Relaxed structures from a DFT study of these cases:
- C on O's site with added F near the interface of amorphous Al2O3 on amorphous InGaZnO4
- C on O's site near the interface of amorphous Al2O3 on amorphous InGaZnO4

They can include metastable forms and reference structures, such as a clean host or a free molecule. Learned potentials proposed many of the starting structures, and made any amorphous part.

A periodic cell (Al52CFGa20In20O157Zn20, charge +3), relaxed in r2SCAN:
271
Lattice="11 0 0 0 11 0 0 0 25.6374" pbc="T T T"
Ga 8.288 3.739 0.311
O 7.533 9.502 0.252
O 0.25 9.932 0.267
In 2.568 3.96 0.528
Zn 6.928 0.28 0.727
Zn 3.544 0.546 0.711
O 5.664 7.205 0.652
In 9.377 9.107 1.032
Ga 5.692 5.32 1.053
O 8.958 5.312 1.092
In 3.559 7.513 1.111
O 5.846 3.271 1.182
In 10.923 6.159 1.152
O 1.382 7.731 1.167
O 3.84 5.38 1.401
O 9.096 2.642 1.604
O 3.146 2.202 1.73
Zn 10.989 2.929 1.665
O 0.432 0.997 1.774
O 3.262 9.922 1.758
Zn 1.401 9.636 1.867
O 0.918 4.522 2.188
O 5.769 0.344 2.405
O 8.726 10.641 2.449
O 9.594 7.563 2.511
Ga 5.646 2.176 2.57
O 6.378 5.623 2.844
Zn 8.423 5.825 2.92
Ga 10.305 0.349 3.04
O 4.268 7.759 3.111
Ga 2.793 2.05 3.507
Zn 8.788 2.925 3.463
O 0.299 9.751 3.508
In 4.202 9.935 3.608
O 7.059 2.226 3.806
O 0.975 6.758 3.777
Zn 4.875 4.819 3.874
O 4.523 2.773 3.961
Ga 1.263 4.913 3.99
Ga 10.618 7.99 3.984
In 7.316 0.023 4.082
O 9.351 4.563 4.242
Zn 2.815 7.165 4.24
In 6.086 7.429 4.195
O 1.526 3.036 4.322
O 2.895 0.493 4.53
O 9.996 1.464 4.471
O 5.982 9.495 4.532
O 3.127 5.242 4.598
O 7.976 6.955 4.932
Zn 1.458 10.107 5.036
O 2.901 8.86 5.173
Ga 5.799 2.603 5.434
O 6.137 4.424 5.459
Zn 0.075 2.943 5.608
O 8.548 10.076 5.552
O 10.587 8.187 5.795
O 6.611 1.059 5.94
O 0.747 4.896 5.931
In 8.259 5.041 5.914
O 5.243 7.054 6.069
In 9.727 0.516 6.414
In 2.712 4.156 6.449
Zn 2.875 0.934 6.595
In 8.59 8.226 6.598
O 4.261 2.581 6.703
Zn 0.225 6.557 6.719
O 0.73 10.755 6.713
O 9.771 2.591 7.037
In 3.784 8.169 6.952
O 1.611 2.448 7.107
Zn 5.668 5.508 7.182
O 4.192 10.454 7.336
O 9.316 6.306 7.381
In 6.418 10.716 7.443
O 1.654 7.69 7.618
O 7.361 4.345 7.727
O 3.683 5.452 7.715
Ga 0.764 9.309 7.852
O 7.069 8.822 7.958
O 8.45 0.406 8.102
Ga 4.474 2.279 8.514
In 8.048 2.5 8.475
O 10.094 9.064 8.648
O 6.13 1.561 8.72
In 0.214 2.969 8.659
Zn 8.436 5.467 8.981
O 4.127 8.305 9.02
O 5.88 6.069 9.245
Ga 3.873 10.197 9.226
O 1.907 9.738 9.332
O 3.354 1.067 9.37
Ga 4.183 5.373 9.483
O 9.39 3.778 9.597
Zn 2.168 7.699 9.619
O 10.891 1.196 9.727
In 6.219 8.067 9.735
O 4.28 3.54 9.823
O 1.587 3.916 9.866
In 9.351 10.857 9.909
Ga 10.015 7.91 10.128
Zn 1.556 0.408 10.168
O 8.378 7.021 10.214
O 5.563 10.172 10.218
O 0.497 6.929 10.437
Zn 6.247 1.019 10.624
O 8.118 1.438 10.634
O 3.188 6.384 10.722
Ga 2.823 2.875 10.868
O 9.773 9.371 11.318
In 1.235 5.279 11.549
In 9.341 2.832 11.581
O 2.11 1.384 11.704
O 5.814 4.544 11.682
O 3.356 9.247 11.886
Zn 8.174 6.346 12.022
O 5.863 7.856 12.016
Ga 4.048 7.389 12.067
O 5.19 1.253 12.211
O 2.967 4.123 12.219
C 5.159 5.271 12.245
O 0.005 3.716 12.293
Zn 4.911 10.315 12.284
O 8.288 4.541 12.426
O 10.099 1.197 12.922
Ga 0.94 1.245 13.098
Ga 9.832 9.001 13.13
O 8.342 7.808 13.257
O 0.526 8.255 13.447
Ga 2.263 9.097 13.406
O 3.127 7.3 13.597
Ga 5.906 1.906 13.709
O 0.853 5.56 13.684
Ga 6.618 8.313 13.741
O 7.645 2.351 13.939
Zn 3.124 3.647 13.965
F 5.22 3.613 14.043
O 6.177 10.109 13.957
O 1.519 10.746 13.977
Al 0.168 4.005 14.08
Al 8.046 4.088 14.084
O 1.281 2.608 14.298
O 9.497 9.947 14.636
Al 0.671 6.957 14.678
In 9.243 1.05 14.856
O 9.587 3.83 14.862
O 7.394 5.481 14.975
O 3.131 9.225 15.143
O 5.727 7.552 15.232
O 5.26 1.362 15.375
Al 3.597 7.477 15.409
O 4.049 5.7 15.517
O 10.156 7.168 15.555
Al 6.132 10.825 15.619
Al 1.967 10.411 15.745
Al 5.761 5.676 15.847
O 3.114 3.403 15.869
O 1.911 6.822 15.885
O 0.73 4.251 16.127
Al 8.576 6.463 16.07
Al 9.837 8.921 16.067
O 7.752 0.28 16.194
Al 1.372 2.49 16.169
Al 2.439 5.114 16.234
O 2.266 1.004 16.345
O 10.568 1.883 16.364
O 8.174 8.228 16.356
O 0.466 9.62 16.414
Al 4.64 2.687 16.478
Al 9.849 3.556 16.713
O 5.794 4.028 16.707
O 5.51 9.702 16.789
Al 6.505 8.191 16.958
O 8.107 2.742 17.212
O 8.915 5.093 17.155
O 6.685 6.351 17.332
O 3.963 7.652 17.364
Al 7.302 4.255 17.617
O 2.715 10.142 17.706
Al 7.868 1.094 17.783
Al 4.189 9.3 17.897
O 4.283 1.92 17.985
O 2.537 5.191 17.979
O 1.522 2.567 18.105
Al 0.965 9.552 18.142
Al 2.62 1.024 18.212
Al 2.745 6.877 18.429
O 10.297 3.472 18.528
O 1.371 7.927 18.637
O 10.181 9.065 18.605
O 6.461 0.496 18.663
O 9.326 0.773 18.734
Al 1.155 4.293 18.733
O 6.736 8.466 18.725
Al 10.876 1.773 18.77
O 0.872 0.2 18.869
O 0.093 5.714 18.905
Al 7.198 6.754 19.162
O 7.469 4.695 19.322
Al 9.439 5.016 19.271
O 8.93 6.798 19.339
Al 10.684 7.406 19.319
Al 5.107 1.474 19.533
O 4.551 9.325 19.668
Al 9.469 10.277 19.69
Al 6.374 9.933 19.833
O 3.332 0.845 19.935
O 3.459 6.734 20.034
O 5.943 6.353 20.349
O 1.863 4.237 20.418
O 0.441 1.909 20.511
O 5.982 2.778 20.481
O 7.984 10.169 20.538
Al 0.975 0.183 20.773
Al 6.139 4.595 20.813
Al 4.856 7.736 20.799
O 5.573 0.323 20.922
O 2.038 9.735 20.869
O 9.772 4.684 20.986
O 0.089 7.444 21.047
Al 3.743 10.411 21.014
Al 2.947 5.464 21.135
O 10.43 10.38 21.119
Al 1.292 2.988 21.55
O 6.222 8.746 21.481
O 4.378 4.552 21.674
Al 1.646 8.164 21.806
Al 6.597 1.645 21.851
Al 0.058 5.765 21.875
O 3.62 8.309 22.034
O 1.831 6.294 22.221
Al 7.589 9.613 22.174
O 8.255 2.34 22.278
O 7.178 4.853 22.314
Al 8.856 4.186 22.43
O 0.999 0.463 22.578
O 2.686 2.447 22.55
O 0.445 3.991 22.686
O 3.864 10.937 22.804
Al 10.597 10.243 22.911
O 7 0.108 23.048
Al 4.136 3.356 22.956
O 9.059 9.082 23.029
O 9.769 5.923 23.134
O 5.596 2.375 23.162
O 0.762 8.861 23.305
Al 2.468 0.847 23.354
O 5.015 6.475 23.583
Al 6.565 5.779 23.705
Al 4.138 7.949 23.663
Al 9.27 7.458 23.784
Al 5.352 10.862 23.781
Al 8.688 1.71 23.895
O 9.997 0.542 24.226
O 9.315 3.529 24.234
O 7.568 7.178 24.216
O 5.356 9.152 24.27
Al 0.094 3.952 24.373
O 4.052 3.491 24.723
O 2.835 8.094 24.818
O 2.143 0.534 25.016
Al 5.709 2.662 25.043
Al 1.04 8.412 25.037
O 6.68 4.623 25.09
O 7.49 1.968 25.209
O 1.002 5.175 25.234
O 10.263 7.673 25.248
Al 6.541 8.239 25.211
O 5.191 0.827 25.282
O 0.613 2.603 25.387
Al 0.437 0.767 25.53

A periodic cell (Al52CFGa20In20O157Zn20, charge +1), relaxed in r2SCAN:
271
Lattice="11 0 0 0 11 0 0 0 25.6374" pbc="T T T"
O 7.593 9.488 0.246
Ga 8.297 3.759 0.335
O 0.294 9.931 0.284
In 2.582 3.96 0.494
Zn 6.954 0.263 0.662
Zn 3.574 0.526 0.675
O 5.712 7.199 0.685
Ga 5.709 5.31 1.091
O 8.966 5.333 1.127
In 3.576 7.499 1.105
In 9.423 9.087 1.094
O 5.898 3.227 1.201
In 10.942 6.154 1.166
O 1.391 7.718 1.154
O 3.855 5.375 1.347
O 3.117 2.209 1.609
O 9.09 2.654 1.616
O 3.376 9.791 1.578
Zn 10.991 2.912 1.66
O 0.44 0.995 1.778
Zn 1.501 9.628 1.872
O 0.929 4.502 2.189
O 5.855 0.28 2.339
O 8.84 10.587 2.511
Ga 5.829 2.099 2.591
O 9.678 7.537 2.586
O 6.401 5.54 2.886
Zn 8.469 5.81 2.995
Ga 10.418 0.287 3.116
O 4.28 7.683 3.122
Ga 2.85 2.004 3.39
Zn 8.84 2.836 3.506
O 0.45 9.721 3.541
In 4.346 9.865 3.454
O 1.108 6.744 3.787
O 7.163 2.05 3.891
O 4.595 2.658 3.891
Zn 4.975 4.662 3.956
Ga 1.367 4.891 3.966
Ga 10.77 7.986 4.028
O 2.952 0.331 4.075
In 7.425 10.884 4.174
O 1.663 3.002 4.324
O 9.371 4.497 4.262
In 6.037 7.279 4.299
Zn 2.918 7.137 4.389
O 6.098 9.328 4.394
O 10.111 1.428 4.525
O 3.219 5.177 4.609
O 7.93 6.829 5.032
Zn 1.696 10.223 5.037
O 3.046 8.87 5.223
Ga 5.69 2.357 5.495
O 6.152 4.176 5.527
O 8.796 10.034 5.541
Zn 0.074 2.923 5.554
O 10.658 8.086 5.843
O 6.383 0.734 5.914
O 0.814 4.843 5.879
In 8.311 4.912 5.975
O 5.053 6.857 6.151
In 2.739 3.947 6.339
In 9.838 0.498 6.563
O 4.125 2.302 6.646
In 8.635 8.191 6.628
O 0.874 10.661 6.734
Zn 0.264 6.448 6.75
O 9.639 2.638 6.982
In 3.862 8.293 7.049
O 1.43 2.428 7.074
Zn 5.69 5.364 7.235
Zn 2.654 0.852 7.309
O 9.38 6.226 7.406
O 1.75 7.542 7.642
O 4.022 10.368 7.693
In 6.234 10.691 7.69
O 7.373 4.371 7.781
O 6.959 8.694 7.835
Ga 0.8 9.146 7.815
O 3.976 4.575 7.965
O 8.322 0.35 8.076
In 8.016 2.491 8.477
Ga 4.437 2.615 8.523
In 0.131 3.013 8.648
O 10.09 8.985 8.568
O 6.043 1.711 8.659
Zn 8.443 5.489 9.03
O 10.863 0.985 9.145
O 4.123 8.108 9.154
O 3.131 1.4 9.282
O 5.96 5.976 9.348
O 1.856 9.607 9.371
O 9.359 3.782 9.63
Ga 4.356 5.199 9.742
Zn 2.24 7.489 9.668
In 6.245 7.998 9.742
Ga 3.807 9.919 9.691
O 1.539 3.98 9.777
O 5.718 10.161 9.929
In 9.309 10.863 9.861
Zn 1.449 0.338 10.021
Ga 10.041 7.921 10.125
O 4.479 3.427 10.242
O 8.384 7.085 10.199
O 0.51 6.909 10.423
Zn 6.222 1.012 10.51
O 8.127 1.481 10.534
Ga 2.723 2.832 10.757
O 3.274 6.208 10.857
O 9.861 9.437 11.26
O 1.659 1.471 11.483
In 1.138 5.23 11.533
In 9.087 2.951 11.649
O 3.339 9.816 11.665
Zn 7.791 6.506 12.002
O 5.935 7.551 12.051
O 5.553 1.272 12.19
O 2.664 3.973 12.22
O 10.714 3.91 12.355
O 7.948 4.666 12.372
Ga 4.327 6.426 12.451
Zn 4.57 10.749 12.784
O 9.916 1.256 12.853
Ga 0.757 1.234 13.014
Ga 2.302 9.148 13.142
Ga 9.849 9.089 13.095
O 8.318 7.996 13.19
O 0.547 8.276 13.317
O 5.018 3.782 13.393
O 3.29 7.535 13.449
C 5.26 5.017 13.623
F 3.521 1.228 13.704
Ga 5.921 2.127 13.694
O 0.912 5.612 13.7
Ga 6.569 8.44 13.663
Zn 2.992 3.098 13.809
O 1.324 10.703 13.817
O 7.661 2.56 13.967
O 6.104 10.196 14.021
Al 0.14 4.097 14.103
Al 8.064 4.3 14.074
O 1.063 2.563 14.281
Al 0.669 7.054 14.613
O 9.52 10.06 14.601
In 9.207 1.175 14.836
O 9.569 3.942 14.892
O 7.609 5.709 15.014
O 3.112 9.371 15.002
O 5.754 7.65 15.196
Al 3.59 7.632 15.34
O 5.417 1.562 15.411
O 4.03 5.845 15.455
Al 5.811 5.754 15.5
O 10.192 7.313 15.54
Al 1.886 10.512 15.534
Al 6.162 10.957 15.647
O 3.114 3.454 15.751
O 1.923 6.944 15.803
Al 9.844 9.056 16.04
Al 1.329 2.544 16.141
O 0.743 4.311 16.073
Al 2.446 5.183 16.085
O 7.794 0.385 16.212
Al 8.655 6.612 16.152
O 2.205 1.04 16.289
O 10.518 1.961 16.407
Al 4.646 2.829 16.442
O 8.209 8.362 16.406
O 0.485 9.725 16.371
O 5.82 4.165 16.516
Al 9.807 3.637 16.724
O 5.533 9.797 16.782
Al 6.503 8.244 16.919
O 8.072 2.904 17.239
O 8.987 5.216 17.215
O 6.743 6.418 17.315
O 3.96 7.766 17.298
Al 7.262 4.477 17.539
O 2.759 10.248 17.741
Al 7.877 1.238 17.784
O 4.291 2.048 17.947
O 2.532 5.265 17.859
Al 4.213 9.388 17.881
O 1.537 2.629 18.058
Al 1.013 9.645 18.083
Al 2.634 1.093 18.154
Al 2.753 6.943 18.337
O 10.335 3.558 18.517
O 6.468 0.593 18.639
O 1.392 8.011 18.584
O 10.212 9.157 18.573
O 9.321 0.88 18.748
Al 10.891 1.848 18.738
Al 1.175 4.371 18.668
O 6.704 8.532 18.707
O 0.871 0.267 18.853
O 0.127 5.803 18.906
Al 7.207 6.834 19.147
Al 9.453 5.109 19.222
O 7.45 4.802 19.29
O 8.948 6.898 19.333
Al 10.712 7.503 19.293
Al 5.124 1.577 19.493
O 4.556 9.404 19.663
Al 9.488 10.358 19.658
Al 6.381 10.01 19.805
O 3.353 0.957 19.893
O 3.474 6.784 19.949
O 1.898 4.279 20.356
O 5.961 6.437 20.36
O 0.459 1.967 20.487
O 6.013 2.852 20.464
O 7.997 10.214 20.502
Al 0.979 0.238 20.751
Al 6.17 4.672 20.791
Al 4.852 7.809 20.76
O 5.58 0.407 20.887
O 9.77 4.757 20.946
O 2.082 9.81 20.873
O 0.114 7.532 21.023
Al 3.768 10.538 20.958
Al 2.966 5.522 21.069
O 10.438 10.431 21.103
Al 1.322 3.05 21.509
O 6.21 8.825 21.468
O 4.391 4.613 21.641
Al 6.617 1.702 21.835
Al 0.057 5.833 21.825
Al 1.677 8.216 21.796
O 3.62 8.261 22.032
Al 7.608 9.652 22.139
O 1.828 6.313 22.162
O 8.289 2.372 22.263
O 7.203 4.89 22.308
Al 8.89 4.231 22.406
O 2.708 2.499 22.527
O 1.011 0.513 22.556
O 0.428 4.013 22.651
O 3.881 10.971 22.769
Al 4.165 3.416 22.933
Al 10.616 10.278 22.895
O 6.998 0.132 23.013
O 9.069 9.107 23
O 5.631 2.443 23.138
O 9.787 5.976 23.102
Al 2.483 0.89 23.331
O 0.778 8.898 23.3
O 5.034 6.451 23.63
Al 6.591 5.778 23.726
Al 4.151 7.92 23.66
Al 5.364 10.842 23.747
Al 9.279 7.496 23.782
Al 8.727 1.752 23.886
O 10.014 0.553 24.213
O 9.323 3.57 24.228
O 7.586 7.185 24.216
O 5.369 9.14 24.269
Al 0.108 3.953 24.35
O 4.082 3.508 24.701
O 2.832 8.049 24.789
O 2.157 0.546 24.984
Al 5.73 2.667 25.033
Al 1.055 8.418 25.037
O 6.701 4.62 25.111
O 5.213 0.831 25.228
O 7.518 1.968 25.186
O 1.005 5.17 25.224
O 10.271 7.688 25.249
Al 6.564 8.238 25.228
O 0.597 2.596 25.367
Al 0.46 0.76 25.537

A periodic cell (Al52CFGa20In20O157Zn20, net moment 1 μB), relaxed in r2SCAN:
271
Lattice="11 0 0 0 11 0 0 0 25.6374" pbc="T T T"
O 7.59 9.489 0.213
O 0.292 9.924 0.249
Ga 8.293 3.764 0.325
In 2.573 3.945 0.503
Zn 6.981 0.266 0.682
Zn 3.579 0.52 0.687
O 5.709 7.187 0.653
Ga 5.697 5.3 1.083
O 8.976 5.331 1.105
In 3.578 7.504 1.079
O 1.393 7.718 1.133
In 9.421 9.082 1.062
O 5.871 3.223 1.181
In 10.956 6.146 1.188
O 3.844 5.381 1.312
O 3.116 2.196 1.626
O 9.082 2.65 1.593
Zn 10.979 2.895 1.646
O 3.362 9.787 1.578
O 0.43 0.98 1.751
Zn 1.486 9.63 1.851
O 0.948 4.458 2.171
O 5.834 0.271 2.33
O 8.807 10.611 2.44
O 9.656 7.542 2.546
Ga 5.801 2.099 2.574
O 6.399 5.527 2.862
Zn 8.461 5.811 2.974
Ga 10.387 0.286 3.082
O 4.298 7.667 3.084
Ga 2.847 1.99 3.412
Zn 8.845 2.847 3.495
O 0.408 9.712 3.497
In 4.298 9.842 3.476
O 1.053 6.698 3.703
O 7.161 2.061 3.832
O 4.591 2.649 3.898
Zn 4.989 4.663 3.968
Ga 1.328 4.853 3.967
Ga 10.742 7.969 3.997
O 2.923 0.322 4.113
In 7.394 10.883 4.114
O 9.41 4.508 4.224
O 1.648 2.976 4.345
Zn 2.88 7.092 4.273
In 6.049 7.283 4.282
O 6.056 9.34 4.427
O 10.105 1.439 4.484
O 3.205 5.158 4.564
O 7.958 6.828 4.974
Zn 1.634 10.171 5.018
O 2.974 8.804 5.134
Ga 5.718 2.366 5.493
O 6.181 4.176 5.514
O 8.777 9.999 5.454
Zn 0.11 2.905 5.609
O 10.684 8.092 5.806
O 6.517 0.794 5.906
O 0.835 4.851 5.882
In 8.354 4.928 5.946
O 5.07 6.799 6.112
In 2.771 3.963 6.332
In 9.799 0.479 6.463
O 4.144 2.289 6.628
In 8.665 8.177 6.591
O 0.86 10.691 6.721
Zn 0.313 6.474 6.758
O 9.706 2.606 7
In 3.841 8.225 6.955
O 1.498 2.456 7.142
Zn 2.689 0.824 7.16
Zn 5.73 5.345 7.24
O 9.423 6.242 7.379
O 4.125 10.316 7.386
O 1.761 7.573 7.645
In 6.333 10.665 7.611
O 7.428 4.4 7.762
O 7.015 8.668 7.807
Ga 0.827 9.189 7.838
O 4.011 4.528 7.965
O 8.397 0.359 8.062
Ga 4.415 2.528 8.539
In 8.055 2.512 8.453
O 6.08 1.743 8.63
O 10.12 9.023 8.584
In 0.181 3.005 8.702
Zn 8.504 5.514 9.007
O 4.148 8.205 9.07
O 3.298 1.065 9.169
O 5.95 5.97 9.344
O 1.92 9.666 9.33
Ga 3.867 10.119 9.335
O 10.982 1.067 9.443
O 9.403 3.82 9.622
Ga 4.343 5.192 9.711
Zn 2.322 7.636 9.737
In 6.221 8.012 9.708
O 5.735 10.199 9.814
O 1.542 4.044 9.867
In 9.378 10.89 9.86
Ga 10.037 7.959 10.134
Zn 1.613 0.359 10.173
O 8.402 7.082 10.202
O 4.372 3.384 10.253
Zn 6.279 1 10.46
O 8.165 1.514 10.494
O 0.557 7.021 10.452
O 3.324 6.255 10.823
Ga 2.69 3.061 10.975
O 9.852 9.45 11.291
O 1.885 1.55 11.61
In 9.117 2.964 11.622
In 1.043 5.357 11.579
O 3.238 9.807 11.739
Zn 7.791 6.516 11.999
O 5.936 7.554 12.067
O 5.694 1.156 12.182
O 10.805 3.815 12.337
O 2.652 4.243 12.385
O 8.014 4.674 12.393
Ga 4.32 6.419 12.448
Zn 4.57 10.719 12.669
O 9.938 1.27 12.863
Ga 0.774 1.277 13.023
Ga 9.825 9.104 13.114
O 8.314 7.984 13.23
Ga 2.295 9.151 13.199
O 5.041 3.764 13.312
O 0.532 8.335 13.413
O 3.269 7.492 13.478
C 5.278 4.99 13.588
F 3.712 1.4 13.683
Ga 5.844 2.063 13.702
O 0.654 5.689 13.701
Ga 6.557 8.433 13.68
Zn 2.983 3.186 13.877
O 1.364 10.776 13.86
O 7.594 2.541 13.992
Al 0.113 4.089 14.107
Al 8.036 4.266 14.088
O 6.076 10.175 14.054
O 1.089 2.588 14.312
O 9.496 10.084 14.617
Al 0.608 7.09 14.685
In 9.177 1.198 14.833
O 9.548 3.864 14.895
O 7.603 5.679 15.043
O 3.06 9.331 15.059
O 5.733 7.618 15.212
Al 3.57 7.598 15.345
O 5.437 1.55 15.478
Al 5.792 5.719 15.476
O 4.015 5.818 15.48
O 10.16 7.343 15.643
Al 1.863 10.514 15.567
Al 6.165 10.938 15.668
O 3.115 3.447 15.815
O 1.903 6.904 15.819
O 0.735 4.31 16.087
Al 2.442 5.169 16.131
Al 9.792 9.09 16.068
O 7.8 0.364 16.237
Al 1.325 2.538 16.168
Al 8.608 6.624 16.196
O 2.216 1.04 16.315
O 10.523 1.949 16.44
O 8.155 8.386 16.41
O 0.448 9.746 16.396
Al 4.651 2.811 16.482
O 5.807 4.163 16.544
Al 9.8 3.623 16.734
O 5.508 9.787 16.801
Al 6.46 8.228 16.929
O 8.986 5.202 17.224
O 8.064 2.893 17.251
O 6.77 6.414 17.336
O 3.951 7.748 17.32
Al 7.261 4.471 17.545
Al 7.864 1.229 17.795
O 2.735 10.239 17.766
O 2.522 5.256 17.898
Al 4.187 9.378 17.889
O 4.277 2.046 17.988
O 1.53 2.625 18.082
Al 0.99 9.641 18.099
Al 2.624 1.087 18.178
Al 2.738 6.938 18.357
O 10.326 3.551 18.529
O 1.374 8.003 18.59
O 10.193 9.152 18.592
O 6.455 0.583 18.651
Al 10.876 1.84 18.738
Al 1.158 4.361 18.689
O 6.684 8.52 18.721
O 9.304 0.878 18.766
O 0.852 0.264 18.866
O 0.116 5.794 18.919
Al 9.442 5.097 19.227
Al 7.199 6.829 19.156
O 7.446 4.786 19.3
O 8.938 6.888 19.341
Al 10.697 7.494 19.298
Al 5.111 1.56 19.516
O 4.542 9.394 19.669
Al 9.475 10.358 19.672
Al 6.367 10 19.809
O 3.334 0.938 19.919
O 3.463 6.779 19.965
O 1.886 4.275 20.372
O 5.949 6.421 20.36
O 0.444 1.964 20.495
O 6.007 2.836 20.472
O 7.984 10.204 20.508
Al 0.969 0.237 20.758
Al 6.164 4.656 20.791
Al 4.848 7.799 20.761
O 5.57 0.39 20.898
O 9.764 4.742 20.949
O 2.057 9.797 20.869
O 0.102 7.519 21.027
Al 3.748 10.508 20.974
Al 2.96 5.513 21.08
O 10.425 10.435 21.114
Al 1.313 3.04 21.518
O 6.206 8.808 21.47
O 4.383 4.595 21.637
Al 6.612 1.686 21.84
Al 0.053 5.819 21.827
Al 1.664 8.209 21.795
O 3.614 8.282 22.022
Al 7.599 9.641 22.145
O 1.826 6.315 22.168
O 8.281 2.362 22.259
O 7.195 4.88 22.304
Al 8.88 4.224 22.407
O 2.703 2.49 22.525
O 1.01 0.506 22.562
O 0.433 4.018 22.654
O 3.873 10.962 22.776
Al 4.159 3.403 22.932
Al 10.607 10.271 22.901
O 6.992 0.122 23.013
O 9.063 9.098 22.998
O 5.623 2.43 23.136
O 9.777 5.965 23.096
Al 2.482 0.886 23.336
O 0.77 8.891 23.29
O 5.024 6.449 23.587
Al 4.148 7.921 23.646
Al 6.58 5.774 23.717
Al 9.274 7.484 23.776
Al 5.359 10.839 23.754
Al 8.723 1.75 23.884
O 10.005 0.549 24.205
O 9.32 3.564 24.215
O 7.577 7.181 24.197
O 5.363 9.134 24.259
Al 0.102 3.958 24.352
O 4.07 3.496 24.696
O 2.827 8.047 24.767
O 2.163 0.547 24.988
Al 5.721 2.655 25.031
Al 1.048 8.404 25.024
O 6.696 4.617 25.098
O 5.209 0.825 25.23
O 7.51 1.965 25.178
O 1 5.171 25.224
O 10.272 7.675 25.233
Al 6.562 8.236 25.214
O 0.595 2.59 25.347
Al 0.46 0.754 25.524
